Relaxed structures from a DFT study of interstitial H at the perfect screw dislocation in Ge (Fd-3m)

They can include metastable forms and reference structures, such as a clean host or a free molecule. Learned potentials proposed many of the starting structures, and made any amorphous part.

The defect in the dipole's cell (Ge576H), relaxed in r2SCAN:
577
Lattice="21.2816 -19.7002 2.0054 20.7081 19.7002 -2.014 0 0 16.0607" pbc="T T T"
Ge 30.171 10.255 -1.006
Ge 27.828 9.507 -0.765
Ge 13.867 6.897 -0.66
Ge 13.873 9.354 -0.726
Ge 25.516 6.2 -0.559
Ge 16.189 10.202 -0.588
Ge 23.173 10.287 -0.572
Ge 16.188 12.663 -0.556
Ge 25.485 13.595 -0.615
Ge 18.552 6.138 -0.491
Ge 20.866 6.983 -0.481
Ge 20.855 9.444 -0.528
Ge 23.165 12.75 -0.521
Ge 18.502 13.506 -0.479
Ge 18.585 3.679 -0.34
Ge 18.48 15.965 -0.342
Ge 20.785 16.822 -0.321
Ge 20.725 19.278 -0.062
Ge 14.19 -0.474 0.049
Ge 16.449 0.378 -0.03
Ge 23.236 0.441 -0.028
Ge 40.824 0.404 -0.008
Ge 5.838 0.472 0.079
Ge 30.085 0.556 0.262
Ge 25.749 -3.66 0.42
Ge 14.115 -2.938 0.376
Ge 5.713 2.921 0.371
Ge 36.071 3.618 0.392
Ge 33.757 2.748 0.515
Ge 28.066 -2.812 0.57
Ge 8.046 3.671 0.628
Ge 11.826 -6.295 0.746
Ge 11.836 -3.875 0.667
Ge 8.044 6.149 0.733
Ge 30.467 -6.982 0.879
Ge 31.348 6.971 0.874
Ge 31.356 9.433 0.948
Ge 10.361 9.415 1.013
Ge 9.471 -6.984 1.081
Ge 10.359 6.949 1.092
Ge 32.796 -6.214 1.232
Ge 28.992 6.286 1.214
Ge 12.701 10.176 1.241
Ge 32.8 -3.754 1.336
Ge 28.991 3.865 1.287
Ge 26.667 10.314 1.287
Ge 26.668 12.776 1.345
Ge 7.064 -2.773 1.434
Ge 12.752 2.798 1.405
Ge 15.05 6.104 1.398
Ge 17.361 9.401 1.438
Ge 24.346 9.477 1.42
Ge 15.018 13.475 1.442
Ge 22.037 6.173 1.538
Ge 17.37 6.94 1.491
Ge 24.352 7.015 1.459
Ge 19.678 10.242 1.48
Ge 19.668 12.702 1.525
Ge 21.981 13.546 1.513
Ge 4.748 -3.637 1.555
Ge 35.118 -2.948 1.583
Ge 26.711 2.925 1.591
Ge 15.07 3.642 1.552
Ge 10.755 -0.567 1.674
Ge 19.758 2.859 1.705
Ge 22.064 3.712 1.683
Ge 21.95 16.005 1.659
Ge 35.037 -0.493 1.878
Ge 26.651 0.458 1.93
Ge 17.53 -0.453 2.047
Ge 24.387 -0.39 2.01
Ge 2.296 0.44 1.981
Ge 12.972 0.37 1.965
Ge 19.825 0.405 2.004
Ge 37.34 0.369 1.978
Ge 6.974 -0.339 2.111
Ge 20.042 -16.84 2.268
Ge 22.346 -15.984 2.292
Ge 22.24 -3.695 2.312
Ge 17.594 -2.912 2.285
Ge 37.263 2.82 2.347
Ge 22.321 -13.524 2.433
Ge 19.956 -7 2.444
Ge 15.287 -3.755 2.386
Ge 24.545 -2.84 2.361
Ge 4.543 3.742 2.384
Ge 17.653 -12.768 2.474
Ge 24.635 -12.684 2.51
Ge 17.647 -10.304 2.53
Ge 24.635 -10.222 2.547
Ge 19.965 -9.461 2.487
Ge 15.3 -6.214 2.526
Ge 22.271 -6.155 2.456
Ge 15.333 -13.612 2.565
Ge 26.959 -6.92 2.624
Ge 10.625 -2.891 2.614
Ge 32.551 3.637 2.649
Ge 12.984 -9.499 2.735
Ge 26.951 -9.378 2.688
Ge 12.987 -7.047 2.741
Ge 29.314 -3.65 2.695
Ge 29.296 -6.124 2.816
Ge 9.199 3.008 2.762
Ge 32.544 6.108 2.798
Ge 30.118 0.585 2.889
Ge 9.103 0.598 3.046
Ge 30.173 10.268 3.014
Ge 33.991 -7.077 3.241
Ge 8.298 -6.126 3.16
Ge 30.2 2.998 3.194
Ge 11.548 6.113 3.171
Ge 8.314 -3.652 3.28
Ge 31.642 -2.917 3.322
Ge 11.551 3.642 3.316
Ge 27.839 7.039 3.279
Ge 13.866 9.39 3.302
Ge 27.838 9.494 3.264
Ge 13.873 6.926 3.366
Ge 16.189 10.211 3.431
Ge 23.17 10.278 3.444
Ge 25.481 13.583 3.396
Ge 18.544 6.131 3.525
Ge 25.523 6.202 3.46
Ge 20.86 6.976 3.535
Ge 20.852 9.437 3.488
Ge 16.182 12.67 3.465
Ge 23.163 12.74 3.493
Ge 18.495 13.514 3.541
Ge 36.289 -3.767 3.586
Ge 3.545 -2.836 3.626
Ge 16.262 2.817 3.62
Ge 25.544 3.742 3.596
Ge 38.594 -2.916 3.688
Ge 23.239 2.896 3.709
Ge 18.574 3.67 3.673
Ge 18.471 15.975 3.681
Ge 20.776 16.826 3.702
Ge 38.556 -0.456 3.934
Ge 27.994 -0.325 3.882
Ge 3.38 -0.391 3.981
Ge 21.016 -0.417 4.03
Ge 16.304 0.37 4
Ge 23.302 0.441 4.01
Ge 33.994 0.369 3.982
Ge 40.849 0.401 3.984
Ge 20.698 19.281 3.987
Ge 13.985 -0.489 4.103
Ge 5.637 0.46 4.062
Ge 31.787 -0.597 4.214
Ge 23.522 -16.806 4.273
Ge 18.865 -16.028 4.311
Ge 18.769 -3.729 4.309
Ge 21.075 -2.874 4.289
Ge 18.792 -6.189 4.445
Ge 25.758 -3.632 4.429
Ge 14.112 -2.938 4.391
Ge 5.711 2.924 4.388
Ge 36.073 3.641 4.417
Ge 18.834 -13.566 4.46
Ge 25.807 -13.5 4.521
Ge 21.15 -12.719 4.451
Ge 21.143 -10.256 4.496
Ge 23.462 -9.413 4.539
Ge 16.477 -7.029 4.521
Ge 23.459 -6.949 4.488
Ge 28.076 -2.767 4.549
Ge 14.165 -12.79 4.622
Ge 16.479 -9.49 4.554
Ge 25.779 -6.102 4.586
Ge 11.778 -3.688 4.644
Ge 33.758 2.797 4.558
Ge 28.128 -12.684 4.695
Ge 14.164 -10.333 4.692
Ge 28.13 -10.226 4.711
Ge 11.78 -6.167 4.748
Ge 7.99 3.861 4.684
Ge 8 6.281 4.763
Ge 30.468 -6.983 4.893
Ge 31.358 6.953 4.876
Ge 30.458 -9.444 4.966
Ge 10.363 9.432 5.027
Ge 31.356 9.418 4.956
Ge 9.465 -6.966 5.107
Ge 10.354 6.97 5.1
Ge 32.824 -6.298 5.222
Ge 29.036 6.167 5.224
Ge 32.83 -3.879 5.293
Ge 29.052 3.7 5.306
Ge 12.692 10.213 5.281
Ge 26.66 10.31 5.3
Ge 7.074 -2.815 5.417
Ge 15.049 6.087 5.412
Ge 24.343 9.47 5.437
Ge 26.656 12.769 5.365
Ge 12.762 2.759 5.452
Ge 17.367 6.934 5.509
Ge 24.35 7.008 5.475
Ge 17.361 9.398 5.454
Ge 19.679 10.241 5.495
Ge 19.672 12.704 5.537
Ge 15.012 13.487 5.466
Ge 21.988 13.55 5.526
Ge 4.754 -3.657 5.562
Ge 35.111 -2.942 5.585
Ge 26.728 2.919 5.599
Ge 15.078 3.62 5.572
Ge 22.035 6.17 5.551
Ge 9.07 0.551 5.688
Ge 19.756 2.858 5.715
Ge 22.062 3.71 5.693
Ge 21.96 16.012 5.67
Ge 35.19 -0.48 5.912
Ge 26.882 0.473 5.938
Ge 17.543 -0.456 6.007
Ge 6.855 -0.387 5.976
Ge 24.549 -0.373 6.019
Ge 19.828 0.401 5.981
Ge 37.446 0.371 5.992
Ge 12.849 0.324 6.131
Ge 2.289 0.438 6.052
Ge 20.048 -16.844 6.281
Ge 22.351 -15.992 6.303
Ge 22.263 -3.68 6.329
Ge 17.59 -2.912 6.29
Ge 22.327 -13.531 6.447
Ge 15.284 -3.76 6.404
Ge 24.576 -2.824 6.384
Ge 37.276 2.816 6.354
Ge 4.539 3.743 6.398
Ge 17.658 -12.755 6.493
Ge 24.641 -12.688 6.525
Ge 17.653 -10.293 6.547
Ge 19.971 -9.451 6.505
Ge 19.967 -6.989 6.463
Ge 15.301 -6.218 6.532
Ge 22.283 -6.142 6.473
Ge 15.342 -13.597 6.593
Ge 24.635 -10.228 6.561
Ge 26.955 -6.945 6.632
Ge 9.2 2.875 6.629
Ge 12.979 -9.496 6.718
Ge 26.959 -9.411 6.696
Ge 12.979 -7.036 6.704
Ge 29.283 -3.653 6.682
Ge 32.499 3.64 6.677
Ge 29.276 -6.123 6.823
Ge 10.626 -3.022 6.777
Ge 31.652 -0.572 6.792
Ge 32.53 6.108 6.818
Ge 30.172 10.246 7.024
Ge 10.721 -0.612 7.064
Ge 8.277 -6.128 7.186
Ge 31.63 -2.974 7.192
Ge 11.527 6.109 7.177
Ge 33.972 -7.029 7.299
Ge 8.274 -3.658 7.329
Ge 30.203 2.801 7.263
Ge 11.51 3.635 7.298
Ge 27.845 7.011 7.257
Ge 13.869 9.362 7.303
Ge 27.84 9.467 7.257
Ge 13.865 6.903 7.371
Ge 16.186 10.207 7.444
Ge 25.485 13.595 7.416
Ge 18.554 6.137 7.54
Ge 25.527 6.186 7.469
Ge 20.856 9.442 7.503
Ge 23.174 10.284 7.46
Ge 16.183 12.669 7.476
Ge 23.166 12.748 7.511
Ge 36.272 -3.755 7.596
Ge 3.564 -2.836 7.632
Ge 16.282 2.823 7.645
Ge 25.547 3.724 7.609
Ge 20.868 6.981 7.551
Ge 18.499 13.508 7.553
Ge 38.578 -2.91 7.713
Ge 23.237 2.891 7.716
Ge 18.587 3.678 7.69
Ge 18.473 15.968 7.689
Ge 20.779 16.823 7.711
Ge 33.799 0.295 7.826
Ge 38.524 -0.455 7.998
Ge 3.521 -0.388 8.004
Ge 20.998 -0.419 8.021
Ge 28.042 -0.311 8.042
Ge 16.447 0.376 8
Ge 23.306 0.432 7.975
Ge 40.807 0.403 8.028
Ge 20.718 19.279 7.969
Ge 14.189 -0.476 8.08
Ge 5.838 0.473 8.112
Ge 23.514 -16.803 8.3
Ge 18.87 -16.023 8.323
Ge 18.763 -3.724 8.319
Ge 21.071 -2.875 8.297
Ge 25.784 -3.639 8.447
Ge 14.114 -2.94 8.406
Ge 30.297 0.607 8.417
Ge 5.713 2.922 8.402
Ge 36.052 3.613 8.416
Ge 18.84 -13.564 8.473
Ge 25.809 -13.498 8.545
Ge 21.153 -12.718 8.462
Ge 21.147 -10.257 8.51
Ge 16.468 -7.028 8.537
Ge 23.464 -6.949 8.504
Ge 18.784 -6.185 8.458
Ge 33.739 2.735 8.522
Ge 14.148 -12.773 8.64
Ge 16.474 -9.488 8.57
Ge 23.464 -9.412 8.553
Ge 25.785 -6.106 8.598
Ge 28.1 -2.764 8.587
Ge 14.148 -10.306 8.704
Ge 11.834 -3.878 8.698
Ge 8.046 3.673 8.658
Ge 28.122 -12.661 8.762
Ge 28.126 -10.207 8.757
Ge 11.825 -6.299 8.777
Ge 8.045 6.153 8.762
Ge 30.46 -6.962 8.902
Ge 31.346 6.954 8.899
Ge 30.462 -9.43 8.983
Ge 10.358 9.422 9.039
Ge 31.354 9.418 8.979
Ge 9.471 -6.991 9.111
Ge 10.359 6.954 9.12
Ge 29.004 6.218 9.246
Ge 32.772 -6.148 9.25
Ge 32.766 -3.663 9.338
Ge 29.005 3.777 9.251
Ge 12.694 10.198 9.262
Ge 26.673 10.297 9.305
Ge 12.752 2.798 9.434
Ge 15.05 6.103 9.425
Ge 24.35 9.469 9.448
Ge 26.672 12.763 9.369
Ge 7.064 -2.774 9.465
Ge 17.369 6.94 9.52
Ge 24.359 7.006 9.485
Ge 17.361 9.401 9.467
Ge 19.678 10.242 9.509
Ge 15.008 13.487 9.47
Ge 21.981 13.546 9.541
Ge 4.749 -3.637 9.586
Ge 35.102 -2.93 9.608
Ge 26.715 2.907 9.627
Ge 15.071 3.641 9.58
Ge 22.042 6.167 9.565
Ge 19.668 12.702 9.553
Ge 10.754 -0.569 9.705
Ge 19.764 2.857 9.733
Ge 22.071 3.705 9.709
Ge 21.95 16.005 9.687
Ge 34.953 -0.478 9.874
Ge 26.705 0.436 9.924
Ge 24.427 -0.394 10.039
Ge 2.29 0.441 10.012
Ge 12.971 0.369 9.995
Ge 19.842 0.401 10.016
Ge 37.281 0.371 10.003
Ge 17.541 -0.455 10.068
Ge 6.976 -0.339 10.141
Ge 20.037 -16.84 10.301
Ge 22.342 -15.984 10.323
Ge 22.246 -3.696 10.34
Ge 17.596 -2.913 10.312
Ge 15.287 -3.757 10.415
Ge 24.555 -2.846 10.386
Ge 37.244 2.821 10.373
Ge 4.542 3.742 10.415
Ge 22.32 -13.524 10.464
Ge 17.649 -12.77 10.505
Ge 24.634 -12.683 10.54
Ge 19.964 -9.462 10.517
Ge 19.958 -7 10.473
Ge 22.273 -6.156 10.485
Ge 15.328 -13.616 10.595
Ge 17.646 -10.306 10.56
Ge 24.635 -10.221 10.577
Ge 15.299 -6.216 10.556
Ge 10.624 -2.894 10.644
Ge 26.951 -9.374 10.718
Ge 26.958 -6.914 10.657
Ge 29.304 -3.636 10.723
Ge 32.537 3.61 10.668
Ge 12.981 -9.505 10.764
Ge 12.986 -7.052 10.771
Ge 29.295 -6.113 10.85
Ge 9.2 3.008 10.791
Ge 32.53 6.087 10.828
Ge 30.174 10.262 11.042
Ge 9.104 0.598 11.076
Ge 8.299 -6.131 11.189
Ge 30.181 3.001 11.233
Ge 11.548 6.114 11.198
Ge 33.976 -7.047 11.255
Ge 8.314 -3.656 11.31
Ge 11.551 3.643 11.344
Ge 27.841 7.028 11.293
Ge 13.864 9.394 11.32
Ge 27.839 9.485 11.286
Ge 31.616 -2.893 11.385
Ge 13.872 6.929 11.389
Ge 25.482 13.58 11.418
Ge 25.525 6.195 11.49
Ge 20.853 9.435 11.515
Ge 16.188 10.214 11.458
Ge 23.171 10.276 11.47
Ge 16.179 12.674 11.488
Ge 23.164 12.738 11.52
Ge 36.274 -3.753 11.613
Ge 16.264 2.816 11.647
Ge 25.549 3.734 11.631
Ge 18.546 6.129 11.552
Ge 20.862 6.973 11.561
Ge 18.494 13.515 11.567
Ge 38.583 -2.911 11.717
Ge 3.544 -2.836 11.654
Ge 23.24 2.894 11.741
Ge 18.576 3.668 11.7
Ge 18.471 15.976 11.705
Ge 20.776 16.826 11.729
Ge 38.529 -0.452 11.952
Ge 3.381 -0.391 12.008
Ge 21.01 -0.421 12.05
Ge 27.802 -0.414 12.003
Ge 16.309 0.369 12.022
Ge 23.294 0.437 12.023
Ge 33.957 0.378 12.033
Ge 40.832 0.401 12.01
Ge 20.698 19.281 12.007
Ge 13.989 -0.49 12.13
Ge 5.638 0.46 12.091
Ge 29.917 0.758 12.109
Ge 23.52 -16.806 12.303
Ge 18.852 -16.032 12.342
Ge 18.766 -3.732 12.337
Ge 21.072 -2.878 12.315
Ge 14.112 -2.939 12.42
Ge 5.712 2.923 12.418
Ge 18.828 -13.571 12.49
Ge 21.144 -12.724 12.481
Ge 21.137 -10.263 12.527
Ge 23.447 -6.962 12.52
Ge 18.789 -6.192 12.474
Ge 25.73 -3.661 12.469
Ge 31.81 -0.649 12.468
Ge 36.06 3.637 12.45
Ge 25.806 -13.501 12.551
Ge 16.474 -9.495 12.583
Ge 23.455 -9.423 12.57
Ge 16.474 -7.033 12.55
Ge 25.764 -6.123 12.622
Ge 28.047 -2.828 12.603
Ge 33.737 2.802 12.593
Ge 14.152 -12.8 12.653
Ge 28.127 -12.685 12.726
Ge 14.158 -10.341 12.722
Ge 28.128 -10.227 12.741
Ge 11.779 -3.689 12.674
Ge 7.99 3.86 12.713
Ge 11.78 -6.169 12.778
Ge 8 6.279 12.793
Ge 30.468 -6.985 12.923
Ge 31.347 6.954 12.908
Ge 30.458 -9.446 12.996
Ge 31.356 9.419 12.988
Ge 9.465 -6.971 13.136
Ge 10.355 6.966 13.129
Ge 10.364 9.426 13.056
Ge 32.825 -6.304 13.258
Ge 32.825 -3.885 13.339
Ge 29.008 6.228 13.283
Ge 12.698 10.198 13.307
Ge 26.658 10.315 13.321
Ge 7.074 -2.816 13.445
Ge 29.036 3.781 13.365
Ge 15.049 6.088 13.437
Ge 26.655 12.772 13.39
Ge 12.762 2.759 13.48
Ge 17.368 6.934 13.536
Ge 24.349 7.011 13.5
Ge 17.361 9.397 13.48
Ge 24.342 9.472 13.465
Ge 19.68 10.241 13.522
Ge 15.017 13.483 13.494
Ge 4.755 -3.66 13.587
Ge 35.105 -2.937 13.626
H 29.793 1.188 13.61
Ge 26.727 2.919 13.645
Ge 15.079 3.62 13.599
Ge 22.034 6.171 13.58
Ge 19.672 12.703 13.563
Ge 21.989 13.549 13.553
Ge 9.071 0.551 13.717
Ge 19.753 2.859 13.745
Ge 22.059 3.71 13.722
Ge 21.962 16.011 13.697
Ge 35.192 -0.47 13.943
Ge 17.538 -0.457 14.033
Ge 6.856 -0.388 14.005
Ge 19.822 0.402 14.004
Ge 37.451 0.374 14.029
Ge 26.717 0.457 13.988
Ge 24.431 -0.385 14.086
Ge 2.288 0.438 14.077
Ge 12.852 0.324 14.159
Ge 20.042 -16.845 14.308
Ge 22.347 -15.995 14.333
Ge 17.588 -2.912 14.319
Ge 15.283 -3.76 14.433
Ge 22.241 -3.692 14.362
Ge 24.548 -2.837 14.418
Ge 37.276 2.818 14.384
Ge 4.539 3.74 14.427
Ge 22.324 -13.534 14.476
Ge 17.652 -12.76 14.524
Ge 19.965 -9.457 14.535
Ge 19.956 -6.997 14.494
Ge 22.271 -6.153 14.505
Ge 15.333 -13.602 14.624
Ge 24.639 -12.693 14.556
Ge 17.647 -10.299 14.577
Ge 24.631 -10.234 14.592
Ge 15.3 -6.219 14.562
Ge 12.978 -9.496 14.748
Ge 26.956 -9.421 14.728
Ge 12.979 -7.036 14.735
Ge 26.949 -6.957 14.667
Ge 29.273 -3.682 14.738
Ge 9.2 2.875 14.659
Ge 32.505 3.632 14.732
Ge 10.626 -3.021 14.806
Ge 29.276 -6.148 14.862
Ge 32.515 6.108 14.854
Ge 31.792 -0.683 15.056
Ge 10.724 -0.612 15.092
Ge 8.277 -6.127 15.214
Ge 11.528 6.107 15.207
Ge 33.983 -7.05 15.324
Ge 31.634 -3.082 15.299
Ge 11.511 3.633 15.328
Ge 27.819 7.066 15.298
Ge 8.275 -3.657 15.358
Ge 30.18 2.907 15.381
Ge 36.281 -3.758 15.626
Ge 25.538 3.739 15.641
Ge 38.587 -2.913 15.741
Ge 3.566 -2.838 15.659
Ge 16.28 2.825 15.674
Ge 23.226 2.897 15.752
Ge 33.892 0.307 15.931
Ge 38.548 -0.459 16.022
Ge 3.521 -0.389 16.03
Ge 20.951 -0.42 16.064
Ge 27.854 -0.382 16.064
Ge 23.514 -16.804 16.328
Ge 21.058 -2.877 16.331
Ge 18.87 -16.023 16.353
Ge 18.754 -3.727 16.351
Ge 18.838 -13.565 16.503
Ge 21.152 -12.721 16.492
Ge 21.143 -10.261 16.54
Ge 23.452 -6.96 16.535
Ge 18.778 -6.189 16.49
Ge 25.808 -13.502 16.575
Ge 16.47 -9.493 16.601
Ge 23.459 -9.42 16.584
Ge 16.464 -7.031 16.568
Ge 25.772 -6.124 16.63
Ge 14.142 -12.78 16.671
Ge 14.143 -10.31 16.735
Ge 28.121 -12.667 16.793
Ge 28.126 -10.215 16.789
Ge 30.463 -9.446 17.015
